Relaxed crystal structures

Ca2RuSi (P4/nmm), relaxed in r2SCAN+rVV10:
{"group": "P4/nmm", "origin": 1, "cell": {"a": 4.241, "c": 11.431}, "sites": [["Ru", "2a", 0, 0, 0], ["Si", "2c", 0, 0.5, 0.0954], ["Ca", "2c", 0, 0.5, 0.8121], ["Ca", "2c", 0, 0.5, 0.3957]]}

BaCaRuSi (P4/nmm), relaxed in r2SCAN+rVV10:
{"group": "P4/nmm", "origin": 1, "cell": {"a": 4.28, "c": 13.006}, "sites": [["Ru", "2a", 0, 0, 0], ["Si", "2c", 0, 0.5, 0.0833], ["Ca", "2c", 0, 0.5, 0.839], ["Ba", "2c", 0, 0.5, 0.3727]]}

Sr2RuSi (P4/nmm), relaxed in r2SCAN+rVV10:
{"group": "P4/nmm", "origin": 1, "cell": {"a": 4.267, "c": 13.911}, "sites": [["Ru", "2a", 0, 0, 0], ["Si", "2c", 0, 0.5, 0.0754], ["Sr", "2c", 0, 0.5, 0.8274], ["Sr", "2c", 0, 0.5, 0.3924]]}

NaLaRuSi (P4/nmm), relaxed in r2SCAN+rVV10:
{"group": "P4/nmm", "origin": 1, "cell": {"a": 4.226, "c": 11.35}, "sites": [["Ru", "2a", 0, 0, 0], ["Si", "2c", 0, 0.5, 0.1022], ["La", "2c", 0, 0.5, 0.8012], ["Na", "2c", 0, 0.5, 0.4133]]}

KLaRuSi (P4/nmm), relaxed in r2SCAN+rVV10:
{"group": "P4/nmm", "origin": 1, "cell": {"a": 4.22, "c": 15.043}, "sites": [["Ru", "2a", 0, 0, 0], ["Si", "2c", 0, 0.5, 0.077], ["La", "2c", 0, 0.5, 0.8493], ["K", "2c", 0, 0.5, 0.3738]]}

NaBaRhSi (P4/nmm), relaxed in r2SCAN+rVV10:
{"group": "P4/nmm", "origin": 1, "cell": {"a": 4.091, "c": 14.418}, "sites": [["Rh", "2a", 0, 0, 0], ["Si", "2c", 0, 0.5, 0.0827], ["Ba", "2c", 0, 0.5, 0.7983], ["Na", "2c", 0, 0.5, 0.4191]]}

NaSrRhSi (P4/nmm), relaxed in r2SCAN+rVV10:
{"group": "P4/nmm", "origin": 1, "cell": {"a": 4.062, "c": 13.458}, "sites": [["Rh", "2a", 0, 0, 0], ["Si", "2c", 0, 0.5, 0.0911], ["Sr", "2c", 0, 0.5, 0.7999], ["Na", "2c", 0, 0.5, 0.4128]]}
